Relaxed point defects in CsCaSb (P4/nmm)

Each is one defect in a periodic cell, named by the atoms that it adds and removes. Nearby atoms may have rearranged, and its site needn't be the most stable one. Unless it was free, the lattice is the bulk crystal's, which may come from another functional.

Ca in place of one Sb atom (Ca17Cs16Sb15, charge +4, atomic moments summing to 0.2 μB), loosely relaxed in r2SCAN+rVV10:
48
Lattice="0 10.8164 -8.7358 10.8164 0 -8.7358 -10.8164 0 -8.7358" pbc="T T T"
Cs -1.334 9.18 -22.832
Cs 1.418 6.754 -20.65
Sb -6.631 9.45 -19.054
Sb -1.211 9.442 -19.028
Sb 4.378 9.596 -19.031
Sb -1.25 3.818 -18.881
Ca 1.538 4.224 -17.522
Ca -6.562 6.695 -17.478
Ca 4.248 6.82 -17.467
Ca -1.216 6.779 -17.378
Ca -3.913 9.459 -17.402
Ca 1.515 9.498 -17.423
Ca -3.906 4.136 -17.198
Ca 6.914 9.387 -17.181
Ca -0.953 1.354 -16.973
Sb 1.509 6.791 -15.812
Sb 6.93 6.718 -15.722
Sb -3.886 6.799 -15.726
Cs 4.263 4.738 -14.151
Cs -6.542 8.774 -14.155
Cs -6.68 4.027 -14.144
Cs -1.351 4.359 -14.085
Cs 4.128 9.496 -14.145
Cs -1.283 9.575 -14.138
Cs 4.482 1.352 -12.999
Cs -3.871 1.35 -11.936
Cs 1.421 6.754 -11.899
Cs 6.998 6.673 -11.797
Cs -3.82 6.857 -11.789
Cs 1.082 1.354 -11.747
Ca 7.395 1.346 -10.522
Sb 4.376 3.92 -10.313
Sb -6.63 4.073 -10.309
Sb -1.214 4.076 -10.276
Sb -1.251 9.699 -10.138
Ca -6.491 1.352 -8.821
Ca 1.539 9.304 -8.785
Ca 1.52 4.017 -8.683
Ca -3.917 4.054 -8.654
Ca -1.25 1.347 -8.624
Ca -1.217 6.742 -8.633
Ca 4.177 1.356 -8.513
Sb 7.015 1.357 -7.07
Sb 1.517 6.733 -7.087
Sb -3.963 1.344 -7.017
Sb 1.458 1.35 -7.028
Cs -1.287 3.935 -5.402
Cs 1.435 1.349 -3.208

Ca in place of one Sb atom (Ca17Cs16Sb15, charge -2, atomic moments summing to 0.2 μB), relaxed in r2SCAN+rVV10:
48
Lattice="0 10.8164 -8.7358 10.8164 0 -8.7358 -10.8164 0 -8.7358" pbc="T T T"
Cs -1.519 9.275 -22.917
Cs 1.352 6.878 -20.732
Sb -1.4 4.105 -19.285
Sb -6.701 9.399 -19.305
Sb -1.375 9.458 -19.04
Sb 4.071 9.461 -19.036
Ca 1.321 3.999 -17.547
Ca -1.339 6.716 -17.507
Ca 4.041 6.73 -17.506
Ca -4.112 9.477 -17.501
Ca 6.801 9.483 -17.498
Ca 1.349 9.445 -17.447
Sb -4.056 6.759 -15.887
Sb 1.355 6.765 -15.866
Sb 6.761 6.76 -15.881
Ca 1.398 1.299 -15.157
Cs 4.059 9.464 -14.374
Cs -6.745 4.076 -14.347
Cs -1.371 9.446 -14.348
Cs 4.219 4.242 -14.197
Cs -1.536 4.258 -14.165
Cs -6.568 9.247 -14.149
Cs -3.978 1.347 -11.987
Cs 6.683 1.352 -11.981
Cs 1.353 6.662 -11.995
Cs -4.054 6.761 -11.933
Cs 6.767 6.757 -11.948
Cs 1.344 1.365 -11.417
Sb -6.726 4.095 -10.506
Sb -1.384 9.431 -10.509
Sb -1.368 4.065 -10.308
Sb 4.075 4.068 -10.317
Ca -6.845 1.307 -8.847
Ca 9.533 1.38 -8.815
Ca -4.094 4.045 -8.768
Ca 6.811 4.042 -8.77
Ca -1.338 6.795 -8.771
Ca 4.045 6.805 -8.775
Ca 1.395 9.533 -8.829
Ca -1.387 1.355 -8.697
Ca 4.083 1.355 -8.702
Ca 1.352 4.079 -8.715
Sb -4.085 1.364 -7.128
Sb 1.35 1.355 -7.126
Sb 6.767 1.352 -7.124
Sb 1.347 6.763 -7.139
Cs -1.351 4.059 -5.628
Cs 1.356 1.351 -3.288

Sb in place of one Ca atom (Ca31Cs32Sb33, charge +2, atomic moments summing to 0.4 μB), relaxed in r2SCAN+rVV10:
96
Lattice="0 0 -17.4717 10.8164 10.8164 -8.7358 10.8164 -10.8164 -8.7358" pbc="T T T"
Cs 17.576 1.353 -29.409
Sb 14.87 -1.409 -27.857
Sb 14.871 4.111 -27.853
Ca 12.146 -6.742 -26.21
Ca 12.165 -1.361 -26.211
Ca 17.574 -1.361 -26.212
Ca 14.87 1.349 -26.24
Ca 20.269 1.349 -26.218
Ca 12.167 4.06 -26.206
Ca 12.145 9.441 -26.21
Ca 14.872 -4.048 -26.147
Ca 14.87 6.749 -26.144
Sb 12.172 -4.088 -24.565
Sb 12.182 1.348 -24.581
Sb 17.559 1.348 -24.583
Sb 12.171 6.788 -24.563
Cs 9.441 -6.718 -22.993
Cs 14.869 -6.743 -22.971
Cs 9.471 -1.344 -23.016
Cs 14.871 -1.328 -22.995
Cs 20.268 -1.339 -23.017
Cs 9.472 4.042 -23.015
Cs 14.873 4.027 -22.992
Cs 9.441 9.419 -22.995
Cs 6.802 -4.079 -20.686
Cs 12.177 -4.049 -20.663
Cs 17.562 -4.048 -20.663
Cs 6.777 1.351 -20.707
Cs 12.192 1.351 -20.684
Cs 17.548 1.352 -20.688
Cs 12.181 6.748 -20.662
Cs 6.806 6.781 -20.689
Sb 9.455 -6.755 -19.127
Sb 14.867 -6.761 -19.108
Sb 9.432 -1.347 -19.113
Sb 14.869 -1.337 -19.098
Sb 4.054 -1.187 -19.079
Sb 4.056 3.889 -19.078
Sb 14.87 4.039 -19.097
Sb 9.434 4.05 -19.113
Sb 9.458 9.455 -19.128
Ca 6.759 -6.756 -17.472
Ca 12.158 -6.759 -17.473
Ca 9.467 -4.065 -17.472
Ca 14.87 -4.05 -17.466
Ca 6.776 -1.374 -17.47
Ca 12.159 -1.354 -17.469
Ca 17.58 -1.353 -17.473
Sb 4.055 1.351 -17.472
Ca 9.472 1.352 -17.53
Ca 20.271 1.35 -17.536
Ca 6.78 4.077 -17.469
Ca 12.16 4.054 -17.468
Ca 14.87 6.749 -17.463
Ca 9.47 6.766 -17.471
Ca 12.16 9.456 -17.472
Ca 14.872 1.351 -17.439
Sb 1.518 1.35 -15.867
Sb 6.59 1.351 -15.863
Sb 12.159 -9.469 -15.837
Sb 12.157 -4.055 -15.821
Sb 6.753 -4.029 -15.826
Sb 12.111 1.35 -15.822
Sb 17.633 1.351 -15.826
Sb 6.754 6.732 -15.827
Sb 12.16 6.753 -15.816
Cs 9.453 -6.776 -14.283
Cs 9.486 -1.398 -14.253
Cs 14.872 -1.354 -14.272
Cs 9.486 4.102 -14.253
Cs 14.873 4.056 -14.27
Cs 4.054 -1.37 -14.234
Cs 12.151 -9.465 -11.974
Cs 12.123 -4.034 -11.955
Cs 6.745 -4.067 -11.926
Cs 1.358 1.349 -11.891
Cs 6.751 1.35 -11.888
Cs 12.166 1.351 -11.935
Cs 12.124 6.737 -11.95
Sb 9.491 -6.767 -10.382
Sb 4.052 -1.36 -10.372
Sb 9.464 -1.363 -10.387
Sb 9.469 4.06 -10.386
Sb 9.49 9.468 -10.382
Ca 6.764 -6.762 -8.735
Ca 9.455 -4.053 -8.736
Ca 6.761 -1.362 -8.736
Ca 4.051 1.348 -8.736
Ca 9.469 1.349 -8.74
Ca 6.762 4.059 -8.736
Ca 9.456 6.752 -8.738
Sb 6.765 -4.065 -7.081
Sb 6.758 1.347 -7.099
Sb 6.765 6.765 -7.086
Cs 4.053 -1.346 -5.581
Cs 4.054 4.048 -5.583

One interstitial Cs atom (Ca32Cs33Sb32, charge +1), relaxed in r2SCAN+rVV10:
97
Lattice="0 0 -17.4717 10.8164 10.8164 -8.7358 10.8164 -10.8164 -8.7358" pbc="T T T"
Cs 17.524 1.352 -29.424
Sb 14.873 -1.327 -27.9
Sb 14.871 4.03 -27.901
Sb 20.237 -1.352 -27.838
Ca 14.874 -4.012 -26.286
Ca 14.87 6.716 -26.288
Ca 12.178 -6.757 -26.177
Ca 12.196 -1.324 -26.21
Ca 17.549 -1.326 -26.211
Ca 14.873 1.352 -26.212
Ca 12.194 4.03 -26.212
Ca 17.548 4.027 -26.212
Ca 20.236 1.349 -26.134
Sb 12.169 -4.01 -24.583
Sb 17.576 -4.011 -24.582
Sb 12.168 6.716 -24.583
Sb 12.195 1.354 -24.521
Sb 17.55 1.351 -24.52
Cs 9.426 -6.698 -23.026
Cs 14.87 -6.104 -23.046
Cs 9.458 -1.346 -23.002
Cs 14.871 -1.299 -22.995
Cs 14.871 4.004 -22.995
Cs 9.457 4.051 -23.002
Cs 9.428 9.401 -23.026
Cs 6.755 -4.052 -20.681
Cs 12.101 -4.02 -20.656
Cs 6.755 1.352 -20.68
Cs 12.152 1.353 -20.66
Cs 17.589 1.351 -20.659
Cs 12.101 6.723 -20.657
Cs 6.755 6.755 -20.68
Cs 11.525 -9.463 -20.625
Sb 9.419 -6.763 -19.1
Sb 14.87 -1.363 -19.118
Sb 4.055 -1.345 -19.096
Sb 9.443 -1.349 -19.094
Sb 4.056 4.051 -19.094
Sb 9.443 4.052 -19.093
Sb 14.871 4.065 -19.118
Ca 12.165 -6.772 -17.505
Ca 9.45 -4.069 -17.475
Ca 14.87 -4.075 -17.502
Ca 12.166 -1.355 -17.476
Ca 17.574 -1.354 -17.476
Ca 14.87 1.35 -17.477
Ca 12.167 4.056 -17.475
Ca 9.452 6.771 -17.474
Ca 1.36 -1.352 -17.441
Ca 6.749 -1.353 -17.442
Ca 4.055 1.352 -17.447
Ca 9.445 1.351 -17.448
Ca 6.75 4.058 -17.44
Sb 12.17 -4.078 -15.857
Sb 12.172 6.78 -15.857
Sb 6.757 -4.102 -15.849
Sb 17.581 1.35 -15.834
Sb 1.36 1.353 -15.76
Sb 6.75 1.352 -15.761
Sb 12.158 1.351 -15.834
Cs 9.469 -6.766 -14.265
Cs 4.055 -2.007 -14.31
Cs 9.5 -1.416 -14.29
Cs 14.872 -1.366 -14.288
Cs 9.5 4.121 -14.29
Cs 14.87 4.07 -14.288
Cs 9.47 9.469 -14.266
Cs 4.056 1.352 -13.11
Cs 12.222 1.352 -11.953
Cs 6.826 -4.094 -11.921
Cs 12.174 -4.062 -11.945
Cs 7.408 1.352 -11.894
Cs 6.826 6.796 -11.922
Cs 12.173 6.767 -11.945
Sb 4.055 -1.342 -10.451
Sb 4.054 4.044 -10.451
Sb 9.484 -6.764 -10.356
Sb 9.509 -1.352 -10.367
Sb 9.508 4.057 -10.368
Sb 9.483 9.47 -10.358
Ca 4.056 -4.04 -8.766
Ca 1.35 -1.343 -8.77
Ca 6.761 -1.342 -8.773
Ca 4.056 1.351 -8.765
Ca 6.76 4.045 -8.772
Ca 9.479 -9.464 -8.711
Ca 6.759 -6.76 -8.738
Ca 9.476 -4.045 -8.737
Ca 9.51 1.354 -8.666
Ca 9.476 6.75 -8.739
Sb 6.756 -4.036 -7.12
Sb 1.356 1.35 -7.117
Sb 6.757 1.352 -7.12
Sb 6.755 6.739 -7.121
Cs 4.058 -1.348 -5.533
Cs 4.057 4.051 -5.532
Cs 1.354 1.353 -3.207

Sb in place of one Ca atom (Ca31Cs32Sb33, charge +3), relaxed in r2SCAN+rVV10:
96
Lattice="0 0 -17.4717 10.8164 10.8164 -8.7358 10.8164 -10.8164 -8.7358" pbc="T T T"
Cs 17.568 1.353 -29.41
Sb 20.271 -1.359 -27.864
Sb 14.873 -1.424 -27.847
Sb 14.873 4.129 -27.847
Ca 12.136 -6.728 -26.207
Ca 12.167 -1.362 -26.204
Ca 17.579 -1.36 -26.203
Ca 14.873 1.353 -26.234
Ca 20.276 1.352 -26.216
Ca 12.167 4.065 -26.204
Ca 12.137 9.433 -26.211
Ca 14.874 -4.038 -26.109
Ca 14.872 6.743 -26.11
Sb 12.168 -4.094 -24.56
Sb 12.184 1.352 -24.588
Sb 17.561 1.354 -24.587
Sb 12.167 6.8 -24.561
Cs 9.427 -6.703 -22.997
Cs 9.477 -1.349 -23.011
Cs 14.872 -1.32 -22.987
Cs 20.269 -1.348 -23.011
Cs 14.874 4.025 -22.987
Cs 9.478 4.054 -23.01
Cs 9.428 9.406 -22.997
Cs 14.872 -6.709 -22.949
Cs 6.818 -4.092 -20.683
Cs 12.172 -4.044 -20.669
Cs 17.574 -4.044 -20.668
Cs 6.812 1.354 -20.729
Cs 12.2 1.351 -20.692
Cs 17.545 1.353 -20.692
Cs 12.171 6.747 -20.668
Cs 6.819 6.797 -20.681
Sb 9.457 -6.753 -19.129
Sb 9.426 -1.352 -19.12
Sb 14.871 -1.336 -19.092
Sb 4.057 -1.075 -19.059
Sb 4.056 3.78 -19.057
Sb 14.873 4.04 -19.092
Sb 9.425 4.058 -19.118
Ca 9.482 1.353 -17.569
Ca 20.262 1.35 -17.57
Ca 12.161 -6.753 -17.472
Ca 6.763 -6.75 -17.468
Ca 9.478 -4.069 -17.472
Ca 14.873 -4.051 -17.463
Ca 6.792 -1.383 -17.472
Ca 12.158 -1.355 -17.475
Ca 17.585 -1.355 -17.476
Sb 4.056 1.352 -17.471
Ca 6.791 4.088 -17.468
Ca 12.159 4.057 -17.475
Ca 9.479 6.775 -17.47
Ca 14.872 6.754 -17.463
Ca 12.159 9.456 -17.471
Ca 14.872 1.352 -17.445
Sb 1.628 1.352 -15.886
Sb 6.484 1.352 -15.884
Sb 6.761 -4.017 -15.824
Sb 12.161 -4.048 -15.814
Sb 17.584 -4.046 -15.814
Sb 12.095 1.352 -15.831
Sb 17.649 1.351 -15.832
Sb 6.762 6.723 -15.822
Sb 12.162 6.75 -15.813
Cs 9.453 -6.763 -14.275
Cs 9.5 -1.409 -14.261
Cs 14.872 -1.343 -14.269
Cs 14.872 4.047 -14.269
Cs 9.501 4.114 -14.26
Cs 4.056 -1.403 -14.214
Cs 12.118 -9.463 -11.995
Cs 6.757 -4.069 -11.932
Cs 12.112 -4.02 -11.946
Cs 1.371 1.35 -11.895
Cs 6.741 1.353 -11.895
Cs 12.178 1.352 -11.938
Cs 12.111 6.724 -11.947
Sb 9.503 -6.76 -10.383
Sb 4.055 -1.354 -10.369
Sb 9.474 -1.359 -10.392
Sb 4.058 4.057 -10.369
Sb 9.476 4.062 -10.395
Sb 9.502 9.463 -10.385
Ca 6.77 -6.759 -8.739
Ca 9.451 -4.043 -8.736
Ca 6.768 -1.361 -8.736
Ca 4.056 1.352 -8.736
Ca 9.47 1.353 -8.745
Ca 6.77 4.066 -8.736
Ca 9.45 6.746 -8.737
Sb 6.766 -4.066 -7.079
Sb 1.351 1.352 -7.102
Sb 6.762 1.353 -7.103
Cs 4.055 -1.333 -5.577
Cs 4.057 4.037 -5.577

One Ca vacancy (Ca31Cs32Sb32, charge -2), relaxed in r2SCAN+rVV10:
95
Lattice="0 0 -17.4717 10.8164 10.8164 -8.7358 10.8164 -10.8164 -8.7358" pbc="T T T"
Cs 17.6 1.352 -29.412
Sb 14.872 -6.583 -27.983
Sb 14.873 -1.303 -27.846
Sb 20.271 -1.346 -27.821
Sb 14.873 4.008 -27.846
Ca 12.298 -6.89 -26.207
Ca 14.872 -4.045 -26.237
Ca 12.176 -1.356 -26.181
Ca 17.569 -1.359 -26.181
Ca 14.874 1.353 -26.169
Ca 12.177 4.064 -26.18
Ca 14.873 6.749 -26.237
Sb 12.176 -4.081 -24.571
Sb 12.177 6.787 -24.57
Sb 12.165 1.353 -24.524
Sb 17.581 1.351 -24.525
Sb 11.99 -9.463 -24.431
Cs 9.469 -6.758 -23
Cs 14.874 -1.384 -23.004
Cs 9.422 -1.334 -22.999
Cs 9.421 4.04 -23.001
Cs 14.873 4.088 -23.003
Cs 9.469 9.461 -23
Cs 6.763 -4.053 -20.677
Cs 12.187 -4.099 -20.678
Cs 12.137 1.352 -20.675
Cs 17.608 1.352 -20.675
Cs 6.764 6.756 -20.678
Cs 12.186 6.804 -20.678
Cs 12.123 -9.463 -20.641
Cs 6.483 1.353 -20.518
Sb 4.056 -1.53 -19.248
Sb 14.874 -1.357 -19.153
Sb 14.872 4.06 -19.154
Sb 9.455 -6.765 -19.086
Sb 9.439 -1.344 -19.108
Sb 9.437 4.047 -19.109
Ca 12.163 -6.755 -17.471
Ca 14.872 -4.054 -17.506
Ca 9.438 -4.03 -17.471
Ca 12.163 -1.345 -17.498
Ca 17.584 -1.344 -17.497
Ca 1.483 -1.221 -17.471
Ca 6.63 -1.222 -17.471
Ca 14.873 1.351 -17.509
Ca 6.629 3.926 -17.471
Ca 12.161 4.048 -17.499
Ca 17.581 4.048 -17.498
Ca 9.438 6.734 -17.474
Ca 14.871 6.757 -17.507
Ca 12.163 9.459 -17.471
Ca 9.463 -9.463 -17.437
Ca 6.754 -6.755 -17.445
Ca 9.477 1.352 -17.441
Ca 20.27 1.353 -17.441
Sb 12.173 -4.046 -15.856
Sb 17.571 -4.045 -15.856
Sb 12.173 6.75 -15.857
Sb 6.752 -4.031 -15.835
Sb 12.217 1.352 -15.833
Sb 17.528 1.352 -15.832
Sb 6.752 6.734 -15.835
Sb 6.939 1.352 -15.695
Cs 4.055 -1.075 -14.425
Cs 4.057 3.779 -14.424
Cs 9.507 -6.779 -14.265
Cs 14.871 -6.715 -14.302
Cs 9.462 -1.355 -14.266
Cs 14.873 -1.375 -14.266
Cs 9.462 4.061 -14.264
Cs 14.87 4.079 -14.266
Cs 9.506 9.481 -14.266
Cs 12.166 -4.061 -11.942
Cs 6.743 -4.013 -11.943
Cs 6.808 1.352 -11.904
Cs 12.145 1.354 -11.941
Cs 6.744 6.719 -11.942
Cs 12.164 6.763 -11.942
Sb 9.49 -6.768 -10.372
Sb 4.057 -1.342 -10.402
Sb 4.056 4.047 -10.403
Sb 9.492 9.472 -10.372
Sb 9.475 -1.345 -10.35
Sb 9.475 4.052 -10.349
Ca 9.491 -4.082 -8.735
Ca 6.766 -1.357 -8.735
Ca 4.056 1.353 -8.735
Ca 9.468 1.354 -8.7
Ca 6.765 4.062 -8.735
Ca 9.491 6.787 -8.732
Sb 6.754 -4.067 -7.121
Sb 1.362 1.352 -7.068
Sb 6.751 1.353 -7.068
Cs 4.057 -1.398 -5.567
Cs 1.63 1.352 -3.048

One Cs vacancy (Ca32Cs31Sb32, charge -1), relaxed in r2SCAN+rVV10:
95
Lattice="0 0 -17.4717 10.8164 10.8164 -8.7358 10.8164 -10.8164 -8.7358" pbc="T T T"
Cs 17.591 1.351 -29.408
Sb 14.856 -1.359 -27.856
Sb 14.858 4.065 -27.856
Ca 12.169 -6.756 -26.276
Ca 12.168 9.461 -26.276
Ca 14.87 -4.076 -26.21
Ca 12.166 -1.363 -26.206
Ca 17.555 -1.373 -26.199
Ca 14.873 1.353 -26.218
Ca 12.171 4.066 -26.203
Sb 12.168 -4.076 -24.57
Sb 12.168 1.351 -24.564
Sb 17.597 1.351 -24.606
Sb 12.17 6.781 -24.569
Cs 9.465 -1.375 -23.005
Cs 14.874 -1.375 -23.004
Cs 9.464 4.078 -23.004
Cs 14.872 4.079 -23.004
Cs 9.623 -6.92 -22.923
Cs 9.625 9.625 -22.921
Cs 6.767 -4.063 -20.675
Cs 12.17 -4.068 -20.673
Cs 6.761 1.351 -20.686
Cs 12.169 1.352 -20.664
Cs 17.579 1.352 -20.686
Cs 6.767 6.767 -20.674
Cs 12.168 6.775 -20.673
Sb 4.068 -1.364 -19.172
Sb 4.068 4.067 -19.174
Sb 9.403 -6.698 -19.103
Sb 9.457 -1.337 -19.121
Sb 14.882 -1.335 -19.118
Sb 9.458 4.04 -19.12
Sb 14.883 4.042 -19.121
Sb 9.402 9.401 -19.102
Ca 9.502 -9.465 -17.608
Ca 12.169 -6.795 -17.609
Ca 6.74 -6.741 -17.462
Ca 4.056 -4.037 -17.471
Ca 9.446 -4.035 -17.462
Ca 14.895 -4.034 -17.461
Ca 6.742 -1.351 -17.474
Ca 12.168 -1.352 -17.483
Ca 17.598 -1.348 -17.471
Ca 4.061 1.352 -17.54
Ca 9.455 1.35 -17.469
Ca 14.884 1.355 -17.468
Ca 20.278 1.352 -17.541
Ca 6.741 4.052 -17.474
Ca 12.171 4.057 -17.483
Ca 9.443 6.738 -17.463
Sb 1.353 1.352 -15.962
Sb 12.169 -4.075 -15.87
Sb 12.168 6.781 -15.871
Sb 6.738 -4.032 -15.81
Sb 6.741 1.351 -15.834
Sb 12.171 1.354 -15.829
Sb 17.598 1.354 -15.833
Sb 6.735 6.735 -15.81
Cs 9.489 -6.784 -14.308
Cs 9.442 -1.351 -14.269
Cs 14.895 -1.352 -14.269
Cs 9.443 4.057 -14.269
Cs 14.896 4.056 -14.268
Cs 9.489 9.488 -14.309
Cs 3.897 -1.194 -14.186
Cs 3.895 3.895 -14.186
Cs 12.168 -4.057 -11.95
Cs 6.754 -4.049 -11.939
Cs 6.748 1.353 -11.937
Cs 12.168 1.352 -11.929
Cs 6.755 6.754 -11.938
Cs 12.169 6.761 -11.949
Sb 9.453 -6.748 -10.435
Sb 4.119 -1.414 -10.368
Sb 9.479 -1.361 -10.386
Sb 4.12 4.119 -10.366
Sb 9.482 4.064 -10.383
Sb 9.453 9.452 -10.437
Ca 1.352 -1.314 -8.871
Ca 4.02 1.352 -8.873
Ca 6.78 -6.761 -8.735
Ca 4.076 -4.076 -8.726
Ca 9.466 -4.075 -8.737
Ca 6.782 -1.37 -8.727
Ca 9.464 1.35 -8.747
Ca 6.783 4.079 -8.725
Ca 9.469 6.781 -8.735
Sb 6.785 -4.079 -7.074
Sb 1.354 1.356 -7.139
Sb 6.741 1.354 -7.135
Sb 6.786 6.786 -7.073
Cs 4.033 -1.328 -5.573
Cs 4.032 4.032 -5.574
Cs 1.352 1.352 -3.223
